Relaxed structures from a DFT study of interstitial H near the interface of Si3N4 on the polar faces of Al0.25Ga0.75N

They can include metastable forms and reference structures, such as a clean host or a free molecule. Learned potentials proposed many of the starting structures, and made any amorphous part.

A periodic cell (Al20Ga55H22N146Si50, charge -1), relaxed in r2SCAN:
293
Lattice="11.4786 0 0 -0.4415 11.4701 0 -0.3003 -0.2072 23.7841" pbc="T T T"
H 7.24 10.339 0.024
N 10.199 1.197 0.474
N 0.048 6.625 0.538
N 9.181 4.407 0.694
N 6.988 1.983 0.788
N 3.824 2.71 0.848
N 0.75 3.519 0.835
N 6.088 5.032 0.783
N 2.127 8.897 0.833
N 10.563 9.678 0.81
N 4.306 11.076 0.794
N 1.636 0.414 0.943
N 3.103 5.806 0.945
N 8.304 7.368 0.916
N 5.243 8.041 0.908
N 7.466 10.426 1.005
Ga 8.743 2.496 1.237
Al 0.405 1.677 1.348
Ga 10.142 7.853 1.318
Al 9.249 10.967 1.302
Ga 6.534 0.282 1.427
Ga 3.358 0.89 1.439
Ga 5.684 3.191 1.395
Ga 10.958 4.871 1.399
Ga 7.836 5.571 1.446
Ga 1.792 7.049 1.367
Al 0.84 10.185 1.402
Ga 2.576 4.098 1.453
Al 4.763 6.27 1.451
Ga 6.988 8.633 1.533
Ga 3.901 9.327 1.496
N 8.791 2.517 3.246
N 9.229 10.938 3.221
N 0.358 1.757 3.263
N 10.967 4.847 3.309
N 10.105 7.841 3.279
N 0.862 10.075 3.312
N 6.527 0.209 3.371
N 3.489 0.955 3.383
N 5.661 3.324 3.353
N 2.574 4.06 3.4
N 7.826 5.548 3.367
N 4.823 6.331 3.37
N 1.736 7.114 3.364
N 6.949 8.614 3.441
N 3.896 9.32 3.418
Ga 1.682 0.445 3.912
Ga 10.097 1.243 3.932
Ga 6.998 2.018 3.925
Ga 9.204 4.287 3.946
Al 3.041 5.832 3.921
Ga 10.548 9.648 3.917
Ga 3.901 2.757 3.981
Ga 0.805 3.519 3.961
Al 6.087 5.059 3.97
Ga -0.032 6.611 3.986
Ga 8.335 7.344 3.967
Al 5.217 8.08 4.007
Al 2.136 8.856 3.989
Ga 7.457 10.436 3.959
Ga 4.343 11.145 4.029
N 2.998 5.849 5.843
N 1.69 0.462 5.88
N 10.096 1.233 5.881
N 6.988 1.964 5.892
N 3.895 2.757 5.92
N 0.775 3.549 5.912
N 9.254 4.303 5.894
N 6.106 5.048 5.852
N -0.03 6.562 5.934
N 8.339 7.363 5.899
N 5.192 8.134 5.881
N 2.164 8.855 5.886
N 10.539 9.651 5.865
N 7.425 10.459 5.908
N 4.369 11.133 5.976
Al 6.549 0.219 6.52
Ga 0.384 1.742 6.549
Ga 8.761 2.503 6.508
Ga 5.668 3.263 6.529
Ga 2.569 4.056 6.519
Al 10.984 4.806 6.518
Ga 7.875 5.562 6.49
Ga 4.774 6.326 6.514
Al 1.721 7.101 6.489
Ga 10.114 7.877 6.528
Ga 6.979 8.644 6.491
Al 3.893 9.369 6.513
Ga 0.832 10.146 6.542
Ga 9.218 10.919 6.526
Ga 3.451 0.97 6.551
N 6.542 0.223 8.417
N 8.756 2.507 8.447
N 10.993 4.797 8.41
N 7.828 5.56 8.419
N 1.725 7.105 8.374
N 6.948 8.626 8.426
N 3.921 9.334 8.396
N 3.417 1.012 8.504
N 0.416 1.708 8.511
N 5.63 3.29 8.482
N 2.61 4.014 8.474
N 4.827 6.327 8.466
N 10.107 7.914 8.466
N 0.849 10.191 8.508
N 9.227 10.918 8.468
Ga 9.2 4.319 9.022
Al 6.107 5.042 9.042
Ga -0.037 6.609 9.028
Ga 8.315 7.365 9.015
Al 5.225 8.106 9.023
Ga 4.305 11.144 9.041
Ga 10.089 1.238 9.097
Ga 6.977 2.005 9.092
Al 3.895 2.764 9.101
Ga 0.842 3.522 9.13
Ga 3.019 5.822 9.086
Ga 2.16 8.865 9.117
Ga 7.442 10.407 9.05
Al 1.714 0.457 9.152
Ga 10.564 9.695 9.188
N 9.192 4.322 10.939
N 6.126 5.019 10.921
N -0.014 6.649 10.947
N 8.343 7.387 10.92
N 5.218 8.119 10.903
N 10.068 1.297 11.035
N 3.892 2.774 10.992
N 2.963 5.853 11.023
N 7.464 10.408 10.986
N 4.255 11.073 10.961
N 1.668 0.452 11.057
N 7.034 1.988 11.066
N 0.813 3.498 11.123
N 2.191 8.817 11.082
N 10.564 9.751 11.204
Ga 6.483 0.152 11.526
Ga 10.967 4.871 11.525
Ga 4.786 6.303 11.529
Al 0.351 1.704 11.641
Al 8.79 2.584 11.559
Ga 5.653 3.248 11.649
Ga 7.852 5.628 11.577
Ga 10.096 7.902 11.609
Ga 6.989 8.621 11.571
Al 3.947 9.301 11.615
Ga 3.456 0.975 11.694
Al 1.674 7.08 11.681
Ga 9.134 11.024 11.742
Ga 2.601 4.068 11.788
Ga 0.949 10.126 11.87
H 3.578 0.996 13.248
H 0.237 1.481 13.218
N 5.735 11.035 13.267
N 9.009 2.935 13.356
N 10.798 5.204 13.449
N 4.978 6.195 13.412
N 6.995 8.274 13.448
N 8.074 5.75 13.494
N 9.982 7.809 13.501
H 5.291 -0.065 13.608
N 1.38 7.154 13.551
N 4.026 8.706 13.562
N 5.599 3.358 13.659
N 2.913 4.338 13.651
N 9.003 -0.029 13.779
H 6.549 3.728 13.809
N 1.559 9.827 13.824
H -0.013 4.534 13.871
Si 9.163 4.553 13.923
Si 8.385 7.401 14.015
Si 5.482 7.669 14.036
H 4.204 9.623 13.986
Si -0.221 6.838 14.124
Si 4.516 4.766 14.184
H 0.44 2.649 14.296
Si 2.369 8.337 14.326
H 9.289 10.926 14.325
Si 8.896 1.686 14.502
Si 6.899 11.179 14.467
N 7.287 1.375 15.004
N 0.534 3.396 14.995
Si 5.714 2.077 15.142
Si 2.163 3.91 15.126
Si 0.894 10.598 15.125
N 1.533 0.793 15.406
N 10.665 10.64 15.539
N 9.187 4.299 15.591
N 3.326 2.769 15.705
N 5.683 7.698 15.748
N 8.451 7.85 15.725
N 4.723 0.528 15.817
N 10.098 1.817 15.759
N 6.614 10.226 15.84
N 4.658 4.94 15.896
N -0.403 6.777 15.877
Si 10.606 3.444 16.023
N 2.801 8.049 16.014
Si -0.095 0.798 16.145
Si 3.043 1.208 16.152
H 9.016 5.091 16.195
N 1.929 5.241 16.277
Si 7.031 8.615 16.305
Si 4.742 3.33 16.721
Si 9.787 7.567 16.762
Si 4.365 7.918 16.756
N 1.267 9.999 16.764
Si 5.272 10.897 16.818
Si 0.487 5.737 17.015
Si 3.45 5.355 17.053
Si -0.381 10.182 17.156
H 6.519 2.13 17.304
N 4.242 9.581 17.394
N 11.044 4.192 17.472
Si 2.511 9.166 17.46
H 6.795 6.015 17.72
N 2.627 1.333 17.809
N 10.285 8.902 17.805
N -0.153 0.301 17.872
N 5.703 2.379 17.856
N 3.582 3.979 18.022
N 9.383 6.414 17.959
N 4.05 6.689 17.96
N 7.08 8.752 18.027
N 6.863 0.114 18.11
H 2.026 0.62 18.19
H 8.733 2.111 18.516
N 0.592 6.735 18.453
Si 7.916 5.964 18.672
Si 2.748 2.737 18.769
Si 7.375 10.336 18.768
Si 10.05 3.865 18.915
N 9.63 2.183 18.991
Si 5.939 1.241 19.159
N 8.343 4.401 19.229
Si 10.56 6.489 19.236
N 2.11 8.836 19.205
Si 10.358 0.666 19.284
N 8.983 10.648 19.389
Si 10.114 9.278 19.51
Si 6.495 8.103 19.585
Si 4.272 6.243 19.666
N 1.338 3.019 19.806
Si 1.607 7.252 19.792
N 4.986 -0.1 19.891
N 10.928 4.952 19.938
N 3.82 2.289 20.028
N 5.434 4.876 20.064
N 2.56 5.838 20.127
N 7.498 6.846 20.122
N 4.891 7.896 20.146
N 9.904 7.752 20.185
N 6.643 9.721 20.205
Si 7.11 4.022 20.346
N 2.143 0.296 20.383
N 6.429 2.436 20.41
Si 1.137 4.633 20.457
N -0.028 9.872 20.474
Si 1.719 10.042 20.456
Si 3.765 0.729 20.681
Si 4.906 3.347 20.666
Si 4.778 9.698 20.696
Si 1.139 1.597 20.891
N 10.993 0.937 20.997
H -0.385 10.694 20.976
Si 8.698 7.358 21.334
N 0.714 7.356 21.422
H 0.173 8.221 21.382
N 3.13 9.843 21.572
Si 7.265 10.068 21.795
N 8.372 0.262 22.019
N 7.347 4.356 22.076
N 0.78 4.816 22.179
N 9.558 6.02 22.227
N 8.219 8.727 22.203
H 7.559 0.831 22.286
N 4.494 3.651 22.311
N 5.533 10.116 22.3
N 4.058 0.926 22.363
Si 9.809 1.25 22.368
N 1.661 2.285 22.396
N 10.099 3.031 22.384
H 5.446 6.153 22.418
Si -0.151 6.23 22.496
Si 8.959 4.407 22.705
Si 5.753 4.765 22.812
Si 4.046 10.811 22.829
Si 3.412 2.406 22.911
Si 0.368 3.341 22.892
H 1.91 8.671 23.595
H 10.207 9.445 23.57
H 7.946 7.325 23.688
H 4.968 7.895 23.672

A periodic cell (Al20Ga55H22N146Si50, charge +1), relaxed in r2SCAN:
293
Lattice="11.4786 0 0 -0.4415 11.4701 0 -0.3003 -0.2072 23.7841" pbc="T T T"
H 7.253 10.327 0.018
N 10.193 1.202 0.474
N 0.039 6.632 0.541
N 9.171 4.408 0.682
N 6.986 1.984 0.777
N 3.829 2.717 0.837
N 0.746 3.522 0.84
N 6.086 5.03 0.768
N 2.122 8.901 0.835
N 10.558 9.683 0.813
N 4.301 11.083 0.782
N 1.632 0.419 0.943
N 3.098 5.808 0.94
N 8.299 7.372 0.915
N 5.239 8.045 0.904
N 7.462 10.426 1.001
Ga 8.735 2.501 1.24
Ga 10.135 7.86 1.324
Al 9.243 10.969 1.305
Ga 6.533 0.284 1.423
Ga 3.355 0.897 1.436
Al 0.4 1.681 1.353
Ga 5.685 3.192 1.395
Ga 10.947 4.874 1.398
Ga 7.832 5.574 1.442
Al 4.759 6.272 1.445
Ga 1.789 7.052 1.369
Al 0.835 10.19 1.405
Ga 2.575 4.101 1.452
Ga 6.981 8.634 1.535
Ga 3.897 9.331 1.491
N 8.783 2.52 3.248
N 9.221 10.941 3.224
N 0.352 1.759 3.268
N 10.959 4.85 3.308
N 10.097 7.845 3.285
N 0.855 10.079 3.318
N 6.522 0.212 3.368
N 3.485 0.959 3.382
N 5.657 3.325 3.353
N 2.571 4.061 3.4
N 7.82 5.55 3.365
N 4.82 6.332 3.367
N 1.731 7.116 3.367
N 6.942 8.617 3.444
N 3.892 9.323 3.417
Ga 1.678 0.449 3.907
Ga 10.089 1.246 3.928
Ga 6.992 2.019 3.925
Ga 9.197 4.291 3.944
Al 3.038 5.833 3.916
Ga 10.539 9.652 3.916
Ga 3.898 2.76 3.979
Ga 0.8 3.524 3.956
Al 6.082 5.061 3.967
Ga -0.038 6.613 3.98
Ga 8.326 7.346 3.965
Al 5.212 8.081 4.006
Al 2.132 8.859 3.986
Ga 7.449 10.437 3.956
Ga 4.339 11.147 4.023
N 2.994 5.848 5.845
N 1.686 0.467 5.885
N 10.086 1.235 5.882
N 6.981 1.964 5.898
N 3.89 2.759 5.924
N 0.77 3.554 5.912
N 9.246 4.306 5.897
N 6.1 5.047 5.855
N -0.036 6.563 5.934
N 8.328 7.363 5.904
N 5.187 8.132 5.888
N 2.159 8.856 5.892
N 10.525 9.656 5.873
N 7.413 10.46 5.911
N 4.364 11.134 5.977
Al 6.542 0.22 6.518
Ga 3.451 0.972 6.54
Ga 0.372 1.75 6.531
Ga 8.753 2.507 6.503
Ga 5.664 3.265 6.526
Ga 2.564 4.058 6.513
Al 10.976 4.809 6.513
Ga 7.867 5.561 6.488
Ga 4.768 6.322 6.509
Al 1.715 7.097 6.477
Ga 10.105 7.873 6.511
Ga 6.972 8.648 6.491
Al 3.891 9.371 6.507
Ga 0.823 10.149 6.521
Ga 9.198 10.925 6.519
N 6.53 0.224 8.427
N 8.749 2.512 8.45
N 10.985 4.801 8.414
N 7.819 5.557 8.429
N 1.721 7.097 8.373
N 6.942 8.631 8.441
N 3.922 9.334 8.403
N 3.42 1.011 8.508
N 0.401 1.72 8.503
N 5.625 3.29 8.49
N 2.606 4.015 8.482
N 4.821 6.318 8.475
N 10.096 7.906 8.457
N 0.834 10.195 8.509
N 9.194 10.928 8.476
Ga 9.194 4.32 9.022
Al 6.102 5.036 9.045
Ga -0.044 6.609 9.018
Ga 8.305 7.36 9.003
Al 5.222 8.091 9.014
Ga 4.306 11.144 9.043
Al 1.704 0.48 9.097
Ga 10.078 1.246 9.09
Ga 6.975 2.005 9.083
Al 3.893 2.765 9.091
Ga 0.835 3.529 9.118
Ga 3.017 5.82 9.088
Ga 2.156 8.858 9.061
Ga 10.526 9.69 9.125
Ga 7.413 10.415 9.071
N 6.124 5.003 10.945
N -0.016 6.658 10.949
N 8.338 7.383 10.917
N 5.211 8.086 10.906
N 1.664 0.485 11.016
N 10.061 1.305 11.041
N 3.894 2.769 11.001
N 9.195 4.324 10.951
N 2.956 5.861 11.046
N 7.413 10.419 11.041
N 4.257 11.056 10.992
N 7.035 1.988 11.063
N 0.814 3.508 11.126
N 2.175 8.828 11.061
N 10.514 9.752 11.16
Ga 10.967 4.878 11.523
Ga 6.454 0.181 11.591
Al 0.339 1.725 11.632
Al 8.783 2.591 11.572
Ga 5.664 3.232 11.623
Ga 7.858 5.624 11.582
Ga 4.782 6.274 11.555
Ga 10.086 7.896 11.592
Ga 6.983 8.6 11.556
Al 3.94 9.272 11.569
Ga 0.879 10.152 11.582
Ga 3.453 0.974 11.662
Al 1.662 7.096 11.675
Ga 9.108 11.043 11.733
Ga 2.597 4.069 11.783
H 3.527 1.009 13.248
H 0.269 1.487 13.211
N 6.08 0.035 13.432
N 8.961 2.949 13.382
N 6.993 8.287 13.447
N 10.814 5.22 13.458
N 8.092 5.78 13.498
N 5.015 6.105 13.456
N 10.003 7.84 13.492
N 1.386 7.246 13.561
N 4.094 8.686 13.555
N 5.57 3.135 13.739
N 2.948 4.293 13.661
N 9.021 -0.003 13.791
H 2.484 10.624 13.762
H 6.545 3.398 13.934
H 0.003 4.55 13.875
Si 9.163 4.572 13.935
N 1.75 9.915 13.899
Si 8.408 7.425 14.009
Si 5.522 7.601 14.048
H 4.348 9.609 13.951
Si -0.215 6.862 14.131
Si 4.553 4.657 14.22
H 0.454 2.644 14.293
H 9.315 10.96 14.329
Si 2.478 8.296 14.36
Si 5.65 1.368 14.49
Si 6.958 11.182 14.482
Si 8.859 1.723 14.56
N 0.558 3.382 15.002
Si 2.174 3.904 15.125
N 7.288 1.387 15.157
Si 0.898 10.6 15.208
N 1.54 0.791 15.405
N 9.213 4.315 15.601
N 10.684 10.621 15.552
N 3.375 2.745 15.709
N 8.476 7.866 15.716
N 4.665 0.468 15.776
N 10.108 1.827 15.766
N 5.707 7.652 15.76
N 6.589 10.179 15.787
N -0.38 6.801 15.878
Si 10.626 3.453 16.031
N 4.706 4.845 15.95
N 2.838 8.021 16.032
Si -0.102 0.8 16.16
Si 3.038 1.192 16.166
H 9.044 5.1 16.216
N 1.948 5.26 16.248
Si 7.048 8.594 16.303
Si 4.542 3.356 16.85
Si 9.803 7.581 16.764
Si 4.404 7.919 16.776
N 1.279 9.977 16.795
Si 5.279 10.865 16.794
H 6.444 2.091 16.953
Si 0.498 5.751 17.017
Si 3.439 5.401 17.064
Si -0.377 10.185 17.196
N 4.253 9.572 17.394
N 11.079 4.205 17.472
Si 2.527 9.143 17.497
N 5.695 2.372 17.59
H 6.816 6.04 17.694
N 2.597 1.356 17.803
N 10.28 8.908 17.817
N -0.148 0.31 17.874
N 9.401 6.424 17.948
N 6.853 0.124 18.04
N 4.065 6.698 17.97
N 7.082 8.77 18.015
N 3.487 4.008 18.058
H 2.062 0.611 18.222
H 8.736 2.136 18.53
N 0.609 6.748 18.451
Si 7.928 5.984 18.656
Si 7.37 10.361 18.75
Si 2.672 2.737 18.807
Si 10.063 3.882 18.915
Si 5.909 1.277 19.024
N 9.646 2.202 18.98
N 8.356 4.421 19.202
Si 10.569 6.507 19.236
N 2.119 8.837 19.215
Si 10.356 0.683 19.298
N 8.976 10.67 19.374
Si 10.101 9.289 19.525
Si 6.503 8.122 19.585
Si 4.28 6.27 19.696
N 4.975 -0.069 19.816
N 1.298 3.023 19.831
Si 1.606 7.258 19.816
N 10.933 4.972 19.936
N 3.82 2.298 19.98
N 5.428 4.897 20.023
N 2.567 5.852 20.139
N 7.5 6.857 20.106
N 4.896 7.92 20.139
N 6.404 2.472 20.241
N 9.901 7.76 20.186
N 6.638 9.752 20.183
Si 7.113 4.04 20.304
N 2.141 0.315 20.369
Si 1.126 4.647 20.481
N -0.028 9.885 20.462
Si 1.719 10.059 20.456
Si 4.898 3.367 20.623
Si 3.773 0.739 20.659
Si 4.781 9.732 20.673
Si 1.126 1.592 20.918
N 10.987 0.931 21.006
H -0.385 10.703 20.975
Si 8.693 7.365 21.335
N 0.707 7.364 21.425
H 0.166 8.228 21.385
N 3.138 9.876 21.545
Si 7.261 10.093 21.782
N 8.365 0.282 22.017
N 7.346 4.322 22.04
N 0.773 4.826 22.191
N 9.546 6.024 22.221
N 8.208 8.744 22.179
N 4.071 0.944 22.335
N 4.504 3.649 22.273
N 5.53 10.148 22.271
H 7.56 0.826 22.353
Si 9.802 1.256 22.384
N 1.665 2.294 22.401
N 10.105 3.034 22.379
H 5.467 6.143 22.392
Si -0.164 6.238 22.51
Si 8.955 4.401 22.694
Si 5.761 4.754 22.8
Si 4.05 10.831 22.82
Si 3.42 2.414 22.903
Si 0.366 3.347 22.902
H 1.899 8.674 23.598
H 10.206 9.452 23.573
H 7.939 7.325 23.688
H 4.966 7.896 23.667

A periodic cell (Al20Ga55H22N146Si50, charge +1), relaxed in r2SCAN:
293
Lattice="11.4786 0 0 -0.4415 11.4701 0 -0.3003 -0.2072 23.7841" pbc="T T T"
H 7.25 10.324 0.018
N 10.194 1.203 0.473
N 0.04 6.633 0.54
N 9.173 4.41 0.68
N 6.986 1.983 0.786
N 3.83 2.716 0.839
N 0.747 3.524 0.841
N 6.088 5.029 0.77
N 2.123 8.9 0.837
N 10.559 9.683 0.814
N 4.301 11.082 0.78
N 1.633 0.419 0.948
N 3.098 5.805 0.948
N 8.299 7.372 0.914
N 5.239 8.044 0.907
N 7.461 10.425 1.001
Ga 8.739 2.5 1.236
Ga 10.136 7.859 1.322
Al 9.244 10.969 1.301
Ga 6.532 0.281 1.423
Ga 3.357 0.895 1.436
Al 0.401 1.68 1.351
Ga 5.685 3.192 1.397
Ga 10.949 4.875 1.396
Ga 7.833 5.574 1.442
Al 4.761 6.271 1.446
Ga 1.788 7.05 1.368
Al 0.835 10.189 1.406
Ga 2.575 4.098 1.455
Ga 6.983 8.633 1.534
Ga 3.899 9.332 1.491
N 8.786 2.516 3.248
N 9.221 10.937 3.222
N 0.353 1.754 3.271
N 10.96 4.846 3.309
N 10.097 7.841 3.285
N 0.856 10.076 3.321
N 6.522 0.206 3.373
N 3.487 0.954 3.387
N 5.656 3.321 3.359
N 2.573 4.055 3.406
N 7.821 5.547 3.366
N 4.821 6.329 3.369
N 1.731 7.111 3.367
N 6.944 8.612 3.445
N 3.893 9.321 3.42
Ga 1.679 0.445 3.909
Ga 10.089 1.24 3.929
Ga 6.995 2.015 3.921
Ga 9.198 4.287 3.943
Al 3.038 5.829 3.914
Ga 10.538 9.648 3.915
Ga 3.898 2.753 3.984
Ga 0.799 3.52 3.955
Al 6.084 5.058 3.967
Ga -0.038 6.61 3.982
Ga 8.328 7.342 3.967
Al 5.214 8.077 4.006
Al 2.132 8.854 3.985
Ga 7.452 10.432 3.957
Ga 4.339 11.143 4.029
N 2.995 5.842 5.845
N 1.689 0.458 5.896
N 10.087 1.224 5.886
N 6.984 1.957 5.898
N 3.89 2.747 5.938
N 0.769 3.545 5.914
N 9.247 4.299 5.897
N 6.102 5.042 5.855
N -0.036 6.557 5.937
N 8.329 7.358 5.908
N 5.189 8.126 5.889
N 2.16 8.847 5.889
N 10.525 9.648 5.87
N 7.418 10.452 5.914
N 4.363 11.127 5.993
Al 6.55 0.212 6.515
Ga 0.37 1.742 6.533
Ga 8.757 2.499 6.502
Ga 5.67 3.26 6.519
Ga 2.561 4.054 6.508
Al 10.975 4.803 6.512
Ga 7.869 5.556 6.489
Ga 4.77 6.316 6.508
Al 1.715 7.091 6.481
Ga 10.106 7.87 6.52
Ga 6.973 8.641 6.495
Al 3.888 9.356 6.507
Ga 0.821 10.133 6.522
Ga 9.205 10.912 6.531
Ga 3.448 0.961 6.553
N 6.543 0.214 8.426
N 8.75 2.502 8.449
N 10.986 4.789 8.412
N 7.821 5.55 8.429
N 1.721 7.092 8.375
N 6.94 8.624 8.446
N 3.917 9.315 8.404
N 0.397 1.705 8.508
N 5.631 3.284 8.486
N 2.603 4.008 8.479
N 4.823 6.308 8.474
N 10.098 7.904 8.466
N 0.831 10.171 8.497
N 9.206 10.91 8.49
N 3.416 0.993 8.564
Ga 9.194 4.311 9.021
Al 6.106 5.032 9.046
Ga -0.045 6.599 9.018
Ga 8.309 7.354 9.007
Al 5.221 8.079 9.021
Ga 4.338 11.102 9.012
Al 1.662 0.434 9.095
Ga 10.072 1.233 9.098
Ga 6.98 1.999 9.082
Al 3.902 2.782 9.063
Ga 0.831 3.518 9.117
Ga 3.015 5.817 9.082
Ga 2.144 8.85 9.098
Ga 7.427 10.401 9.082
Ga 10.547 9.68 9.177
N 9.191 4.311 10.947
N 6.121 4.993 10.947
N -0.02 6.64 10.943
N 8.337 7.377 10.918
N 5.207 8.081 10.911
N 1.642 0.429 11.036
N 10.061 1.29 11.047
N 3.905 2.761 11.005
N 2.961 5.837 11.036
N 4.282 11.031 10.997
N 7.038 1.982 11.059
N 0.815 3.49 11.124
N 2.175 8.805 11.07
N 7.418 10.413 11.053
N 10.551 9.748 11.203
Ga 3.442 0.937 11.272
Ga 10.96 4.868 11.522
Ga 6.478 0.185 11.611
Al 0.336 1.708 11.636
Al 8.789 2.58 11.576
Ga 5.686 3.228 11.637
Ga 7.86 5.618 11.583
Ga 4.779 6.269 11.557
Ga 10.091 7.891 11.599
Ga 6.98 8.59 11.56
Al 3.921 9.242 11.606
Al 1.662 7.069 11.671
Ga 2.581 4.071 11.787
Ga 9.128 11.018 11.751
Ga 0.926 10.091 11.866
H 0.278 1.481 13.213
N 6.078 0.097 13.447
H 3.391 0.734 13.416
H 3.26 1.482 13.39
N 8.953 2.939 13.383
N 10.796 5.202 13.449
N 6.978 8.282 13.447
N 8.073 5.766 13.499
N 5 6.112 13.455
N 1.392 7.163 13.543
N 9.99 7.817 13.491
N 4.063 8.696 13.551
N 2.967 4.243 13.654
N 9.024 -0.008 13.798
N 5.591 3.145 13.754
N 1.595 9.854 13.806
H 6.567 3.421 13.932
H -0.012 4.536 13.869
Si 9.153 4.565 13.936
Si 8.394 7.415 14.009
Si 5.492 7.619 14.047
H 4.265 9.625 13.956
Si -0.215 6.844 14.117
Si 4.56 4.664 14.225
H 0.457 2.652 14.3
Si 2.387 8.347 14.317
H 9.319 10.957 14.351
Si 6.962 11.186 14.49
Si 5.713 1.405 14.554
Si 8.884 1.717 14.568
N 0.561 3.398 14.997
Si 2.177 3.906 15.13
Si 0.903 10.604 15.115
N 7.327 1.389 15.2
N 1.55 0.806 15.388
N 10.679 10.656 15.529
N 9.21 4.315 15.602
N 3.379 2.744 15.715
N 8.464 7.86 15.712
N 4.687 0.498 15.791
N 10.129 1.839 15.765
N 5.69 7.659 15.755
N 6.584 10.179 15.785
N -0.383 6.796 15.867
Si 10.63 3.464 16.032
N 4.707 4.848 15.951
N 2.811 8.049 16.002
Si -0.079 0.809 16.15
Si 3.036 1.188 16.176
H 9.041 5.104 16.212
N 1.952 5.265 16.24
Si 7.037 8.591 16.3
Si 4.373 7.934 16.75
N 1.284 10.014 16.747
Si 9.804 7.585 16.752
Si 5.277 10.868 16.797
Si 4.543 3.362 16.857
H 6.467 2.122 16.977
Si 0.501 5.76 17.008
Si 3.438 5.408 17.061
Si -0.367 10.195 17.153
N 4.242 9.583 17.381
N 11.084 4.214 17.471
Si 2.508 9.164 17.461
N 5.706 2.395 17.603
H 6.814 6.046 17.692
N 2.592 1.362 17.809
N 10.294 8.918 17.792
N -0.135 0.313 17.866
N 9.401 6.432 17.941
N 6.853 0.129 18.039
N 4.052 6.713 17.957
N 7.08 8.775 18.01
N 3.484 4.016 18.058
H 2.036 0.625 18.216
N 0.609 6.754 18.442
H 8.746 2.141 18.517
Si 7.929 5.992 18.651
Si 7.373 10.367 18.744
Si 2.671 2.745 18.809
Si 10.066 3.89 18.912
Si 5.914 1.284 19.028
N 9.653 2.208 18.972
N 8.358 4.428 19.2
Si 10.57 6.515 19.227
N 2.108 8.854 19.193
Si 10.366 0.687 19.282
N 8.98 10.676 19.36
Si 10.11 9.299 19.5
Si 6.503 8.129 19.578
Si 4.275 6.283 19.684
N 4.978 -0.06 19.815
N 1.298 3.033 19.833
Si 1.606 7.272 19.8
N 10.933 4.982 19.934
N 3.821 2.307 19.981
N 5.425 4.907 20.021
N 2.565 5.865 20.133
N 7.5 6.865 20.102
N 4.894 7.929 20.129
N 6.406 2.48 20.246
N 9.901 7.773 20.171
N 6.641 9.758 20.178
Si 7.114 4.05 20.301
N 2.141 0.324 20.369
Si 1.718 10.069 20.441
Si 1.126 4.66 20.478
N -0.028 9.893 20.452
Si 4.899 3.376 20.623
Si 3.774 0.746 20.658
Si 4.782 9.739 20.665
Si 1.125 1.599 20.917
N 10.987 0.938 21
H -0.389 10.704 20.971
Si 8.697 7.377 21.326
N 0.705 7.373 21.417
H 0.162 8.236 21.376
N 3.138 9.882 21.534
Si 7.263 10.098 21.778
N 8.366 0.288 22.012
N 7.347 4.331 22.039
N 0.775 4.833 22.189
N 9.548 6.033 22.217
N 8.21 8.751 22.178
H 7.559 0.836 22.336
N 4.072 0.947 22.335
N 4.505 3.654 22.275
N 5.531 10.151 22.267
Si 9.804 1.261 22.375
N 1.666 2.299 22.402
N 10.107 3.041 22.378
H 5.469 6.149 22.399
Si -0.163 6.246 22.503
Si 8.957 4.41 22.69
Si 5.763 4.758 22.801
Si 4.049 10.832 22.815
Si 3.421 2.417 22.903
Si 0.368 3.354 22.901
H 1.899 8.674 23.6
H 10.208 9.451 23.573
H 7.941 7.321 23.687
H 4.966 7.894 23.669
